Relaxed crystal structures

InAsSe (Pnma), relaxed in rev-vdW-DF2:
{"group": "Pnma", "cell": {"a": 7.528, "b": 3.928, "c": 10.941}, "sites": [["In", "4c", 0.1606, 0.25, 0.0866], ["As", "4c", 0.0092, 0.25, 0.4229], ["Se", "4c", 0.0518, 0.25, 0.8434]]}

InSbTe (Pnma), relaxed in rev-vdW-DF2:
{"group": "Pnma", "cell": {"a": 7.893, "b": 4.329, "c": 11.844}, "sites": [["In", "4c", 0.1579, 0.25, 0.0827], ["Sb", "4c", 0.0158, 0.25, 0.4164], ["Te", "4c", 0.0528, 0.25, 0.8416]]}

GaSbTe (Pnma), relaxed in rev-vdW-DF2:
{"group": "Pnma", "cell": {"a": 7.52, "b": 4.186, "c": 11.79}, "sites": [["Ga", "4c", 0.1561, 0.25, 0.0721], ["Sb", "4c", 0.0089, 0.25, 0.4147], ["Te", "4c", 0.0393, 0.25, 0.8496]]}

AlSbTe (Pnma), relaxed in rev-vdW-DF2:
{"group": "Pnma", "cell": {"a": 7.514, "b": 4.168, "c": 12.062}, "sites": [["Al", "4c", 0.1549, 0.25, 0.0645], ["Sb", "4c", 0.0076, 0.25, 0.4163], ["Te", "4c", 0.0326, 0.25, 0.852]]}

BiInTe (Pnma), relaxed in rev-vdW-DF2:
{"group": "Pnma", "cell": {"a": 7.915, "b": 4.407, "c": 11.946}, "sites": [["In", "4c", 0.1562, 0.25, 0.0844], ["Bi", "4c", 0.0224, 0.25, 0.411], ["Te", "4c", 0.0557, 0.25, 0.8437]]}

InSbTe (Pnma), relaxed in rev-vdW-DF2:
{"group": "Pnma", "cell": {"a": 17.075, "b": 4.374, "c": 5.384}, "sites": [["Sb", "4c", 0.0309, 0.25, 0.1546], ["In", "4c", 0.1693, 0.25, 0.8591], ["Te", "4c", 0.331, 0.25, 1.0058]]}

AlSbTe (Pnma), relaxed in rev-vdW-DF2:
{"group": "Pnma", "cell": {"a": 16.469, "b": 4.187, "c": 5.353}, "sites": [["Sb", "4c", 0.0346, 0.25, 0.1557], ["Al", "4c", 0.1706, 0.25, 0.8738], ["Te", "4c", 0.3231, 0.25, 0.0535]]}

InAsTe (Pnma), relaxed in rev-vdW-DF2:
{"group": "Pnma", "cell": {"a": 7.764, "b": 4.124, "c": 11.319}, "sites": [["In", "4c", 0.1697, 0.25, 0.0768], ["As", "4c", 0.0083, 0.25, 0.4272], ["Te", "4c", 0.0441, 0.25, 0.8307]]}

BiAlTe (Pnma), relaxed in optB88-vdW:
{"group": "Pnma", "cell": {"a": 16.883, "b": 4.265, "c": 5.461}, "sites": [["Bi", "4c", 0.0366, 0.25, 0.1654], ["Al", "4c", 0.1726, 0.25, 0.8777], ["Te", "4c", 0.3208, 0.25, 0.066]]}

BiInTe (Pnma), relaxed in optB88-vdW:
{"group": "Pnma", "cell": {"a": 17.473, "b": 4.478, "c": 5.453}, "sites": [["Bi", "4c", 0.0326, 0.25, 0.1648], ["In", "4c", 0.1703, 0.25, 0.8574], ["Te", "4c", 0.3289, 0.25, 0.0108]]}

InSbSe (Pnma), relaxed in rev-vdW-DF2:
{"group": "Pnma", "cell": {"a": 7.705, "b": 4.146, "c": 11.397}, "sites": [["In", "4c", 0.1495, 0.25, 0.0885], ["Sb", "4c", 0.0151, 0.25, 0.4111], ["Se", "4c", 0.0535, 0.25, 0.8528]]}

LiSrBi (Pnma), relaxed in optB88-vdW:
{"group": "Pnma", "cell": {"a": 8.16, "b": 4.906, "c": 8.608}, "sites": [["Sr", "4c", 0.0041, 0.25, 0.707], ["Li", "4c", 0.1595, 0.25, 0.0755], ["Bi", "4c", 0.2762, 0.25, 0.406]]}

KBaBi (Pnma), relaxed in optB88-vdW:
{"group": "Pnma", "cell": {"a": 8.882, "b": 5.285, "c": 10.776}, "sites": [["Ba", "4c", 0.0471, 0.25, 0.6749], ["K", "4c", 0.134, 0.25, 0.059], ["Bi", "4c", 0.2311, 0.25, 0.3735]]}

Sr2Sn (Pnma), relaxed in optB88-vdW:
{"group": "Pnma", "cell": {"a": 8.326, "b": 5.356, "c": 10.06}, "sites": [["Sr", "4c", 0.0213, 0.25, 0.682], ["Sr", "4c", 0.1566, 0.25, 0.0738], ["Sn", "4c", 0.2497, 0.25, 0.3936]]}

GaSbTe (Pnma), relaxed in rev-vdW-DF2:
{"group": "Pnma", "cell": {"a": 16.42, "b": 4.215, "c": 5.246}, "sites": [["Sb", "4c", 0.0344, 0.25, 0.1582], ["Ga", "4c", 0.1703, 0.25, 0.871], ["Te", "4c", 0.3253, 0.25, 0.0406]]}
